Relaxed structures from a DFT study of Al on Hf's site in a stack of monoclinic HfO2(010) between Pt(111) electrodes

They can include metastable forms and reference structures, such as a clean host or a free molecule. Learned potentials proposed many of the starting structures, and made any amorphous part.

A periodic cell (AlHf55O112Pt80), relaxed in r2SCAN:
248
Lattice="10.9768 0 0 3.1423 9.7328 0 -0.1696 0.1661 30.4492" pbc="T T T"
Pt 6.235 4.593 0.005
Pt 11.849 4.749 0.003
Pt 10.549 7.231 0.046
Pt 6.643 9.648 0.019
Pt 7.549 2.182 0.085
Pt 10.294 2.301 0.069
Pt 9.058 4.794 0.063
Pt 5.126 7.127 0.106
Pt 9.329 9.612 0.055
Pt 11.991 9.566 0.098
Pt 3.792 9.65 0.113
Pt 2.33 7.166 0.199
Pt 4.908 3.849 2.243
Pt 2.165 3.896 2.24
Pt 0.715 1.498 2.322
Pt 3.458 1.454 2.268
Pt 7.671 3.856 2.337
Pt 10.409 3.894 2.348
Pt 3.686 6.286 2.312
Pt 6.426 6.289 2.28
Pt 5.147 8.791 2.319
Pt 6.163 1.433 2.404
Pt 9.152 6.316 2.364
Pt 11.893 6.341 2.403
Pt 7.894 8.747 2.39
Pt 13.374 8.767 2.446
Pt 8.932 1.45 2.466
Pt 10.621 8.771 2.465
Pt 3.54 3.011 4.514
Pt 5.026 5.444 4.536
Pt 2.089 0.592 4.625
Pt 6.289 2.993 4.607
Pt 11.777 3.02 4.621
Pt 2.298 5.455 4.592
Pt 7.768 5.463 4.573
Pt 3.769 7.896 4.649
Pt 6.498 7.897 4.588
Pt 4.814 0.577 4.688
Pt 10.33 0.602 4.71
Pt 9.031 3.025 4.709
Pt 10.518 5.463 4.652
Pt 9.274 7.921 4.664
Pt 12.03 7.908 4.724
Pt 7.584 0.608 4.796
Pt 3.636 4.611 6.787
Pt 6.419 4.6 6.775
Pt 7.923 7.035 6.835
Pt 5.146 7.069 6.825
Pt 2.16 2.144 6.891
Pt 4.888 2.145 6.871
Pt 9.144 4.575 6.924
Pt 11.856 4.603 6.884
Pt 10.646 7.088 6.924
Pt 10.391 2.146 7.012
Pt 2.435 7.052 7.006
Pt 6.602 9.423 6.99
Pt 3.853 9.464 6.968
Pt 7.678 2.2 7.082
Pt 9.335 9.499 7.069
Pt 12.101 9.493 7.081
Pt 5.027 3.801 8.987
Pt 6.476 6.168 9.021
Pt 2.292 3.816 9.06
Pt 0.639 1.214 9.226
Pt 3.469 1.248 9.187
Pt 9.285 6.146 9.186
Pt 11.972 6.212 9.227
Pt 3.763 6.274 9.238
Pt 6.227 1.37 9.289
Pt 7.782 3.82 9.35
Pt 7.837 8.457 9.337
Pt 10.626 8.642 9.303
Pt 10.508 3.766 9.397
Pt 5.139 8.6 9.444
Pt 13.383 8.601 9.479
Pt 8.935 1.33 9.621
O 2.337 3.822 11.073
O 3.434 1.174 11.205
O 4.391 5.952 11.193
O 0.779 1.247 11.254
O 6.111 1.764 11.261
O 7.827 7.604 11.288
O 10.426 8.716 11.336
O 7.51 4.311 11.396
Hf 11.489 3.129 11.756
Hf 6.406 6.087 11.789
Hf 12.376 8.804 11.93
Hf 7.847 2.433 12.241
Hf 5.241 9.668 12.191
Hf 9.588 7.116 12.314
Al 4.744 1.433 12.409
Hf 3.505 4.673 12.467
O 11.783 7.106 12.732
O 9.945 2.483 12.888
O 5.468 4.805 13.128
O 3.899 0.082 13.243
O 3.072 9.02 13.215
O 8.518 0.468 13.306
O 5.467 7.797 13.26
O 3.928 2.828 13.417
O 1.52 4.073 13.398
O 10.107 5.42 13.443
O 7.754 6.441 13.439
O 6.19 1.669 13.564
O 1.472 1.296 13.652
O 3.054 6.057 13.794
O 9.406 8.397 13.832
O 7.789 3.536 13.93
Hf 10.415 1.063 14.34
Hf 11.976 5.865 14.397
Hf 7.335 8.261 14.467
Hf 5.788 3.458 14.607
Hf 3.897 7.614 14.788
Hf 7.025 0.258 14.921
Hf 2.316 2.682 14.914
Hf 8.632 5.128 14.908
O 12.791 7.489 15.422
O 11.26 2.539 15.525
O 8.189 9.787 15.642
O 6.6 4.975 15.666
O 8.923 0.828 15.86
O 5.785 8.117 15.882
O 3.449 9.365 15.933
O 4.202 3.255 15.971
O 1.865 4.484 15.994
O 10.512 5.691 15.951
O 8.158 6.919 16.048
O 6.57 2.033 16.117
O 2.646 1.298 16.358
O 8.94 3.762 16.423
O 4.182 6.243 16.352
O 10.496 8.64 16.425
Hf 10.948 3.89 17.039
Hf 12.517 8.755 16.989
Hf 4.667 1.433 17.079
Hf 6.225 6.354 17.068
Hf 8.128 2.238 17.511
Hf 3.399 4.693 17.471
Hf 9.691 7.095 17.494
Hf 4.959 9.513 17.456
O 10.16 2.344 18.143
O 11.743 7.2 18.102
O 5.408 4.818 18.167
O 6.992 9.636 18.156
O 1.503 4.082 18.516
O 3.068 8.946 18.481
O 8.554 0.43 18.58
O 6.184 1.638 18.594
O 3.844 2.87 18.594
O 10.126 5.297 18.611
O 7.763 6.519 18.552
O 5.405 7.739 18.593
O 1.518 1.125 18.958
O 7.769 3.577 18.987
O 3.073 6.012 18.985
O 9.376 8.42 19.017
Hf 10.459 0.99 19.622
Hf 5.74 3.455 19.641
Hf 12.02 5.88 19.627
Hf 7.329 8.311 19.653
Hf 7.011 0.26 20.075
Hf 2.314 2.665 20.055
Hf 8.582 5.122 20.087
Hf 3.872 7.552 20.062
O 11.274 2.52 20.728
O 12.807 7.436 20.724
O 4.985 0.113 20.752
O 6.557 4.973 20.762
O 8.914 0.819 21.092
O 4.213 3.26 21.107
O 10.484 5.719 21.118
O 5.789 8.121 21.105
O 1.847 4.469 21.171
O 8.131 6.904 21.229
O 3.44 9.346 21.177
O 6.548 2.035 21.262
O 8.926 3.726 21.522
O 4.2 6.197 21.545
O 2.665 1.313 21.558
O 10.45 8.664 21.614
Hf 10.915 3.886 22.194
Hf 6.216 6.341 22.232
Hf 12.493 8.78 22.224
Hf 4.671 1.466 22.254
Hf 3.372 4.651 22.628
Hf 8.095 2.214 22.69
Hf 9.678 7.131 22.686
Hf 4.977 9.525 22.653
O 10.123 2.365 23.331
O 5.364 4.838 23.359
O 11.7 7.247 23.357
O 7.04 9.648 23.364
O 3.822 2.873 23.721
O 1.46 4.065 23.703
O 10.096 5.298 23.711
O 7.763 6.594 23.745
O 5.406 7.728 23.729
O 3.056 8.917 23.673
O 8.523 0.43 23.767
O 6.193 1.621 23.861
O 7.7 3.666 24.012
O 1.533 1.122 24.147
O 3.004 6.009 24.102
O 9.437 8.392 24.34
Hf 10.454 0.986 24.784
Hf 5.699 3.457 24.796
Hf 11.979 5.837 24.775
Hf 7.373 8.366 24.87
Hf 8.532 5.157 25.164
Hf 3.909 7.48 25.176
Hf 2.328 2.685 25.278
Hf 7.063 0.241 25.44
O 6.578 4.954 25.883
O 11.3 2.424 25.965
O 12.879 7.182 26.14
O 8.193 9.824 26.062
O 8.949 0.712 26.203
O 4.222 3.12 26.209
O 10.373 5.674 26.182
O 5.775 8.118 26.193
O 3.44 9.211 26.235
O 8.926 3.55 26.335
O 1.765 4.421 26.37
O 4.262 6.035 26.634
O 8.1 6.893 26.599
O 6.574 2.018 26.734
O 2.619 1.336 26.777
O 10.612 8.526 27.074
Hf 10.708 3.784 27.329
Hf 6.208 6.305 27.419
Hf 4.577 1.519 27.463
Hf 12.684 8.945 27.455
Hf 5.002 9.43 27.742
Hf 2.628 5.647 27.798
Hf 9.808 6.826 27.906
Hf 7.769 3.182 28.001
O 6.308 4.57 28.415
O 8.935 4.969 28.387
O 11.5 5.43 28.381
O 9.698 2.487 28.506
O 6.906 9.62 28.458
O 2.193 7.389 28.63
O 5.039 7.531 28.553
O 3.226 9.861 28.567
Pt 4.687 2.395 30.125
Pt 3.383 4.791 30.197
Pt 1.953 2.477 30.311
Pt 7.704 7.355 30.405

A periodic cell (AlHf55O112Pt80), relaxed in r2SCAN:
248
Lattice="10.9768 0 0 3.1423 9.7328 0 -0.1696 0.1661 30.4492" pbc="T T T"
Pt 7.55 2.151 0.049
Pt 11.848 4.721 -0.002
Pt 10.55 7.196 0.048
Pt 6.651 9.621 0.006
Pt 9.333 9.579 0.027
Pt 10.289 2.274 0.052
Pt 9.054 4.756 0.051
Pt 5.136 7.102 0.095
Pt 11.994 9.533 0.053
Pt 3.795 9.624 0.112
Pt 2.338 7.14 0.187
Pt 4.918 3.812 2.231
Pt 2.174 3.856 2.243
Pt 3.464 1.413 2.263
Pt 0.718 1.46 2.317
Pt 7.679 3.822 2.311
Pt 10.419 3.859 2.337
Pt 3.69 6.244 2.303
Pt 6.429 6.252 2.27
Pt 5.147 8.751 2.312
Pt 6.168 1.394 2.366
Pt 8.935 1.411 2.417
Pt 9.155 6.279 2.364
Pt 11.896 6.297 2.391
Pt 7.889 8.701 2.365
Pt 10.617 8.728 2.434
Pt 13.372 8.72 2.421
Pt 3.54 2.967 4.514
Pt 5.028 5.394 4.531
Pt 2.087 0.539 4.623
Pt 4.804 0.525 4.644
Pt 6.294 2.951 4.581
Pt 11.784 2.965 4.623
Pt 2.305 5.398 4.588
Pt 7.771 5.414 4.568
Pt 3.767 7.839 4.636
Pt 6.495 7.845 4.585
Pt 9.265 7.852 4.647
Pt 10.33 0.55 4.66
Pt 7.58 0.555 4.715
Pt 9.043 2.989 4.669
Pt 10.532 5.403 4.654
Pt 12.023 7.842 4.694
Pt 4.893 2.079 6.83
Pt 3.654 4.544 6.808
Pt 6.416 4.559 6.775
Pt 5.141 7.003 6.832
Pt 2.182 2.083 6.896
Pt 9.158 4.528 6.939
Pt 11.88 4.534 6.898
Pt 7.912 6.963 6.85
Pt 10.634 6.984 6.922
Pt 3.851 9.386 6.934
Pt 10.417 2.11 6.954
Pt 7.666 2.167 6.961
Pt 2.415 6.955 6.979
Pt 6.594 9.361 6.987
Pt 9.315 9.394 6.96
Pt 12.092 9.39 6.958
Pt 5.042 3.694 9.019
Pt 6.472 6.097 9.05
Pt 2.307 3.749 9.091
Pt 0.718 1.177 9.153
Pt 3.55 1.195 9.203
Pt 6.257 1.298 9.179
Pt 8.97 1.273 9.167
Pt 9.266 6.074 9.247
Pt 3.761 6.198 9.221
Pt 10.584 8.525 9.21
Pt 11.962 6.13 9.264
Pt 7.821 8.41 9.329
Pt 7.772 3.754 9.355
Pt 13.389 8.516 9.398
Pt 10.55 3.724 9.453
Pt 5.141 8.543 9.467
O 2.395 3.723 11.12
O 3.508 1.098 11.243
O 8.874 1.102 11.15
O 0.744 1.173 11.18
O 4.347 6.007 11.198
O 10.436 8.677 11.245
O 7.789 7.677 11.322
O 7.468 4.307 11.412
Hf 6.369 6.159 11.785
Hf 11.579 3.031 11.854
Hf 12.363 8.938 11.874
Hf 5.147 9.628 12.184
Hf 8.01 2.552 12.256
Hf 9.584 7.156 12.307
Hf 3.485 4.739 12.466
Al 4.508 1.448 12.616
O 11.71 7.267 12.853
O 9.955 2.613 13.016
O 6.183 1.756 13.106
O 5.443 4.832 13.104
O 5.454 7.762 13.235
O 3.138 9.094 13.2
O 3.656 0.167 13.445
O 1.516 4.169 13.419
O 7.735 6.451 13.441
O 8.556 0.444 13.515
O 1.387 1.52 13.508
O 3.887 2.892 13.492
O 10.083 5.482 13.468
O 3.027 6.136 13.778
O 9.31 8.501 13.768
O 7.787 3.536 14.021
Hf 10.399 1.088 14.396
Hf 11.95 5.953 14.392
Hf 7.306 8.257 14.473
Hf 5.798 3.51 14.578
Hf 3.882 7.641 14.809
Hf 7.027 0.255 14.933
Hf 2.273 2.76 14.95
Hf 8.627 5.167 14.919
O 12.818 7.524 15.476
O 5.035 0.091 15.621
O 11.251 2.565 15.586
O 6.552 5.029 15.639
O 5.765 8.143 15.886
O 3.454 9.424 15.922
O 8.926 0.883 15.966
O 6.556 2.044 16.008
O 4.209 3.303 15.983
O 1.854 4.526 16.022
O 10.502 5.734 15.969
O 8.14 6.955 16.05
O 2.636 1.331 16.334
O 4.171 6.274 16.362
O 10.497 8.647 16.375
O 8.915 3.825 16.461
Hf 12.517 8.798 17.018
Hf 4.651 1.473 17.053
Hf 10.93 3.938 17.069
Hf 6.205 6.387 17.079
Hf 8.115 2.267 17.501
Hf 3.389 4.725 17.484
Hf 9.675 7.121 17.506
Hf 4.954 9.559 17.462
O 11.712 7.258 18.129
O 6.977 9.681 18.145
O 10.125 2.399 18.176
O 5.401 4.855 18.176
O 6.185 1.683 18.537
O 1.488 4.121 18.535
O 3.066 8.988 18.482
O 8.54 0.46 18.602
O 3.833 2.901 18.597
O 10.113 5.342 18.622
O 7.754 6.554 18.551
O 5.397 7.779 18.591
O 1.503 1.174 18.949
O 7.755 3.608 18.995
O 3.059 6.057 18.984
O 9.355 8.475 18.992
Hf 10.446 1.031 19.636
Hf 5.734 3.482 19.641
Hf 12.01 5.92 19.643
Hf 7.317 8.349 19.65
Hf 7.002 0.293 20.078
Hf 2.307 2.702 20.065
Hf 8.567 5.147 20.096
Hf 3.865 7.586 20.071
O 4.973 0.154 20.738
O 11.27 2.55 20.741
O 12.805 7.47 20.732
O 6.544 5.003 20.764
O 8.906 0.852 21.104
O 4.205 3.29 21.108
O 10.475 5.747 21.123
O 5.78 8.152 21.102
O 6.54 2.065 21.246
O 1.839 4.504 21.176
O 8.121 6.94 21.222
O 3.434 9.38 21.176
O 8.917 3.755 21.526
O 4.192 6.227 21.544
O 2.656 1.342 21.557
O 10.44 8.691 21.601
Hf 10.906 3.915 22.206
Hf 6.206 6.372 22.234
Hf 12.485 8.813 22.233
Hf 4.661 1.496 22.255
Hf 3.364 4.681 22.634
Hf 8.085 2.24 22.694
Hf 9.668 7.159 22.685
Hf 4.968 9.554 22.657
O 10.111 2.392 23.338
O 5.355 4.866 23.36
O 11.688 7.277 23.354
O 7.034 9.673 23.358
O 3.814 2.9 23.719
O 1.453 4.092 23.705
O 10.088 5.328 23.71
O 7.756 6.619 23.739
O 5.397 7.756 23.727
O 3.048 8.946 23.673
O 8.512 0.455 23.771
O 6.185 1.648 23.846
O 7.689 3.695 24.007
O 1.526 1.148 24.146
O 2.995 6.04 24.098
O 9.428 8.417 24.333
Hf 10.446 1.009 24.793
Hf 5.693 3.481 24.797
Hf 11.973 5.868 24.779
Hf 7.364 8.387 24.868
Hf 8.526 5.181 25.165
Hf 3.9 7.503 25.184
Hf 2.323 2.707 25.281
Hf 7.059 0.256 25.445
O 6.572 4.979 25.877
O 11.3 2.443 25.966
O 12.872 7.21 26.133
O 8.186 9.844 26.054
O 8.943 0.727 26.209
O 4.217 3.141 26.209
O 10.368 5.697 26.18
O 5.77 8.133 26.19
O 3.435 9.236 26.237
O 8.927 3.565 26.318
O 1.76 4.444 26.363
O 4.258 6.05 26.631
O 8.094 6.911 26.593
O 6.567 2.037 26.713
O 2.615 1.356 26.777
O 10.601 8.544 27.071
Hf 10.706 3.807 27.326
Hf 6.209 6.319 27.425
Hf 4.572 1.536 27.461
Hf 12.675 8.966 27.472
Hf 5.002 9.443 27.74
Hf 2.631 5.651 27.801
Hf 9.8 6.843 27.908
Hf 7.773 3.184 27.986
O 6.307 4.569 28.396
O 8.941 4.972 28.374
O 11.501 5.444 28.377
O 6.909 9.623 28.443
O 9.704 2.49 28.486
O 5.029 7.542 28.547
O 2.202 7.394 28.618
O 3.231 9.869 28.569
Pt 4.688 2.373 30.12
Pt 3.382 4.765 30.185
Pt 1.955 2.447 30.323
Pt 6.066 4.736 30.437
Pt 7.708 7.321 30.374

A periodic cell (AlHf55O112Pt80), relaxed in r2SCAN:
248
Lattice="10.9768 0 0 3.1423 9.7328 0 -0.1696 0.1661 30.4492" pbc="T T T"
Pt 6.231 4.602 0.012
Pt 7.871 7.216 0
Pt 10.547 7.255 0.021
Pt 6.636 9.676 0.044
Pt 7.549 2.203 0.085
Pt 10.293 2.317 0.066
Pt 9.055 4.809 0.064
Pt 5.119 7.137 0.122
Pt 9.326 9.636 0.063
Pt 11.99 9.585 0.064
Pt 3.786 9.671 0.121
Pt 2.33 7.185 0.191
Pt 2.165 3.945 2.237
Pt 0.712 1.539 2.325
Pt 3.454 1.503 2.301
Pt 4.904 3.905 2.253
Pt 7.667 3.912 2.344
Pt 10.405 3.943 2.332
Pt 3.691 6.344 2.319
Pt 6.426 6.347 2.304
Pt 5.15 8.842 2.349
Pt 6.16 1.491 2.404
Pt 9.156 6.377 2.36
Pt 11.9 6.4 2.383
Pt 7.89 8.809 2.418
Pt 10.625 8.824 2.446
Pt 13.382 8.826 2.447
Pt 8.931 1.499 2.46
Pt 3.539 3.102 4.527
Pt 6.292 3.092 4.604
Pt 11.775 3.091 4.599
Pt 2.301 5.547 4.577
Pt 10.511 5.546 4.604
Pt 5.02 5.556 4.561
Pt 7.754 5.564 4.587
Pt 6.502 8.016 4.639
Pt 2.097 0.685 4.689
Pt 4.811 0.672 4.72
Pt 10.342 0.682 4.733
Pt 9.035 3.107 4.698
Pt 3.781 8.003 4.688
Pt 9.275 8.009 4.659
Pt 12.045 7.995 4.703
Pt 7.595 0.695 4.77
Pt 3.616 4.739 6.79
Pt 6.399 4.719 6.787
Pt 11.827 4.722 6.816
Pt 2.176 2.302 6.923
Pt 4.919 2.279 6.872
Pt 9.124 4.688 6.881
Pt 5.172 7.242 6.873
Pt 7.91 7.195 6.856
Pt 10.649 7.189 6.873
Pt 10.404 2.244 7.029
Pt 2.479 7.206 7.014
Pt 9.352 9.605 7.031
Pt 7.69 2.296 7.06
Pt 3.906 9.628 7.057
Pt 12.122 9.599 7.08
Pt 6.637 9.633 7.214
Pt 5.005 3.909 8.995
Pt 2.194 3.992 9.046
Pt 6.474 6.268 9.027
Pt 9.261 6.244 9.122
Pt 11.968 6.396 9.139
Pt 0.76 1.373 9.336
Pt 6.274 1.443 9.272
Pt 7.747 3.878 9.318
Pt 10.431 3.852 9.305
Pt 3.781 6.396 9.26
Pt 10.636 8.756 9.254
Pt 3.565 1.505 9.376
Pt 7.787 8.567 9.44
Pt 13.425 8.757 9.521
Pt 8.997 1.439 9.637
Pt 5.149 8.74 9.626
O 1.914 4.445 11.026
O 3.795 2.489 11.23
O 4.382 5.841 11.173
O 6.249 1.529 11.262
O 7.865 7.478 11.267
O 10.418 8.603 11.282
O 1.077 1.547 11.38
O 7.541 4.256 11.383
Hf 11.303 3.342 11.754
Hf 6.378 5.995 11.785
Hf 12.323 8.742 11.917
Hf 7.858 2.378 12.245
Hf 3.48 4.37 12.31
Hf 9.584 7.035 12.301
Hf 5.007 9.561 12.258
Al 4.768 1.501 12.36
O 11.763 7.053 12.758
O 6.977 9.766 12.825
O 9.937 2.368 12.885
O 5.476 4.632 13.043
O 3.094 8.966 13.127
O 8.503 0.374 13.315
O 10.135 5.244 13.318
O 5.451 7.707 13.257
O 1.535 3.889 13.392
O 7.756 6.383 13.434
O 6.19 1.65 13.537
O 3.93 2.724 13.648
O 3.092 5.87 13.745
O 9.36 8.362 13.785
O 1.512 1.066 13.867
O 7.797 3.471 13.951
Hf 12.027 5.751 14.346
Hf 10.427 1.002 14.377
Hf 7.3 8.27 14.358
Hf 5.768 3.411 14.629
Hf 3.87 7.449 14.773
Hf 7.004 0.216 14.882
Hf 8.626 5.077 14.879
Hf 2.317 2.61 14.966
O 12.789 7.393 15.377
O 11.206 2.508 15.52
O 8.092 9.815 15.495
O 6.594 4.955 15.637
O 5.778 8.07 15.836
O 8.914 0.776 15.855
O 10.5 5.642 15.874
O 3.415 9.258 15.923
O 1.856 4.43 16.003
O 8.144 6.913 16.003
O 6.561 1.954 16.108
O 4.22 3.219 16.068
O 2.619 1.279 16.449
O 8.91 3.747 16.442
O 4.179 6.182 16.353
O 10.463 8.606 16.392
Hf 10.93 3.86 17.033
Hf 6.236 6.327 17.044
Hf 12.506 8.693 16.961
Hf 4.66 1.38 17.085
Hf 4.94 9.441 17.439
Hf 8.123 2.189 17.502
Hf 3.399 4.628 17.487
Hf 9.672 7.051 17.458
O 10.158 2.296 18.127
O 11.735 7.137 18.055
O 7.008 9.544 18.108
O 5.414 4.785 18.17
O 1.498 4.031 18.515
O 7.765 6.473 18.527
O 3.052 8.893 18.466
O 8.55 0.373 18.562
O 6.184 1.595 18.583
O 3.848 2.809 18.621
O 10.121 5.257 18.586
O 5.398 7.687 18.583
O 1.521 1.045 18.976
O 7.771 3.522 18.992
O 3.067 5.968 18.989
O 9.383 8.366 19.002
Hf 10.456 0.943 19.609
Hf 5.74 3.418 19.64
Hf 12.016 5.841 19.613
Hf 7.33 8.263 19.644
Hf 7.009 0.215 20.059
Hf 2.304 2.613 20.055
Hf 8.58 5.08 20.075
Hf 3.865 7.512 20.055
O 11.263 2.479 20.717
O 12.792 7.406 20.704
O 8.118 9.812 20.727
O 6.557 4.938 20.758
O 8.909 0.782 21.078
O 4.212 3.227 21.113
O 10.479 5.681 21.1
O 5.786 8.085 21.096
O 1.84 4.43 21.165
O 8.13 6.866 21.216
O 3.433 9.303 21.175
O 6.545 1.992 21.255
O 8.924 3.693 21.516
O 4.193 6.165 21.543
O 2.662 1.279 21.563
O 10.443 8.633 21.609
Hf 4.671 1.431 22.247
Hf 10.914 3.851 22.184
Hf 6.212 6.308 22.226
Hf 12.49 8.748 22.216
Hf 3.368 4.614 22.623
Hf 4.974 9.488 22.65
Hf 8.093 2.18 22.681
Hf 9.674 7.098 22.678
O 10.123 2.332 23.322
O 11.698 7.212 23.342
O 5.363 4.806 23.356
O 7.042 9.612 23.353
O 3.822 2.838 23.719
O 1.46 4.035 23.697
O 10.095 5.266 23.699
O 7.762 6.567 23.735
O 5.403 7.695 23.725
O 3.052 8.886 23.671
O 8.523 0.397 23.759
O 6.193 1.59 23.854
O 7.7 3.634 24.005
O 1.533 1.088 24.145
O 3.005 5.979 24.101
O 9.438 8.363 24.334
Hf 10.454 0.958 24.779
Hf 5.699 3.425 24.792
Hf 11.982 5.811 24.767
Hf 7.376 8.34 24.868
Hf 8.531 5.129 25.153
Hf 3.901 7.46 25.172
Hf 2.327 2.658 25.273
Hf 7.064 0.215 25.437
O 6.58 4.921 25.882
O 11.299 2.4 25.96
O 12.875 7.158 26.136
O 8.194 9.803 26.06
O 8.949 0.696 26.197
O 4.221 3.102 26.206
O 10.372 5.654 26.169
O 5.772 8.103 26.186
O 3.435 9.189 26.239
O 8.929 3.531 26.331
O 1.763 4.396 26.366
O 4.262 6.019 26.636
O 8.096 6.878 26.585
O 6.574 2.003 26.732
O 2.624 1.311 26.77
O 10.614 8.512 27.063
Hf 10.71 3.769 27.317
Hf 6.205 6.287 27.403
Hf 4.579 1.504 27.462
Hf 12.684 8.944 27.467
Hf 5.008 9.411 27.743
Hf 2.623 5.63 27.792
Hf 9.813 6.81 27.893
Hf 7.763 3.18 27.998
O 6.304 4.57 28.424
O 8.922 4.974 28.379
O 11.497 5.426 28.368
O 9.695 2.49 28.506
O 6.901 9.626 28.481
O 2.221 7.382 28.62
O 5.077 7.522 28.565
O 3.24 9.863 28.566
Pt 4.684 2.412 30.125
Pt 3.381 4.806 30.201
Pt 1.952 2.496 30.321
Pt 11.675 4.936 30.444
